Relaxed point defects in LaAg3Al4O12 (Im-3)

Each is one defect in a periodic cell, named by the atoms that it adds and removes. Nearby atoms may have rearranged, and its site needn't be the most stable one. Unless it was free, the lattice is the bulk crystal's, which may come from another functional.

One O vacancy (Ag12Al16La4O47), relaxed in r2SCAN:
79
Lattice="7.3593 7.3593 0 0 -7.3593 7.3593 7.3593 0 -7.3593" pbc="T T T"
O 9.646 3.638 -5.87
O 12.408 3.686 -5.872
Al 9.438 1.791 -5.5
Al 12.874 5.526 -5.536
O 6 0.072 -5.215
O 8.718 0.072 -5.215
O 11.027 5.866 -5.055
O 11.135 1.485 -5.024
O 8.853 2.302 -3.757
Ag 7.359 -3.646 -3.674
Ag 7.359 0.048 -3.687
O 13.249 2.327 -3.674
La 11.073 3.704 -3.664
O 8.87 5.039 -3.671
O 13.217 5.085 -3.711
Ag 11.006 7.341 -3.654
O 11.057 1.5 -2.294
O 11.06 5.855 -2.289
O 5.965 0.047 -2.215
O 8.753 0.047 -2.215
Al 5.59 -1.84 -1.84
Al 9.129 -1.84 -1.84
Al 5.514 1.847 -1.844
Al 9.205 1.847 -1.844
Al 12.921 1.845 -1.835
Al 9.21 5.509 -1.842
O 9.669 3.676 -1.514
O 12.437 3.68 -1.506
O 7.359 -5.312 -1.35
O 7.359 -2.076 -1.447
O 7.359 2.209 -1.405
O 7.359 5.179 -1.38
Ag 3.692 -3.677 -0.014
Ag 11.026 -3.677 -0.014
O 2.186 -1.384 -0.002
O 5.19 -1.384 0.003
O 9.529 -1.384 0.003
O 12.533 -1.384 -0.002
Ag 3.693 -0.007 -0.01
La 7.359 -0.032 -0.014
Ag 11.026 -0.007 -0.01
O 2.163 1.386 0.033
O 5.186 1.38 -0.005
O 9.532 1.38 -0.005
O 12.555 1.386 0.033
Ag 7.359 3.69 -0.013
Ag 7.359 -3.828 0.142
O 7.359 2.203 1.361
O 7.359 5.187 1.37
O 2.31 -3.674 1.488
O 5.073 -3.721 1.49
O 7.359 -2.134 1.462
Al 1.844 -1.834 1.823
Al 5.564 -1.836 1.844
Al 9.154 -1.836 1.844
Al 5.561 1.852 1.837
Al 9.157 1.852 1.837
Al 5.281 -5.569 1.859
O 5.989 0.021 2.193
O 8.729 0.021 2.193
O 3.584 -5.875 2.336
O 3.692 -1.494 2.305
O 5.865 -5.057 3.602
Ag 7.359 -3.679 3.635
O 1.501 -2.274 3.648
O 1.469 -5.033 3.686
La 3.646 -3.655 3.695
O 5.849 -2.32 3.689
Ag 3.713 -0.019 3.705
Ag 7.359 -0.005 3.681
O 3.661 -5.859 5.065
O 3.658 -1.504 5.07
O 5.96 -0.028 5.163
O 8.758 -0.028 5.163
Al 1.798 -5.514 5.524
Al 5.509 -1.85 5.517
O 5.05 -3.684 5.845
O 2.282 -3.68 5.853
La 7.359 -0.028 7.312
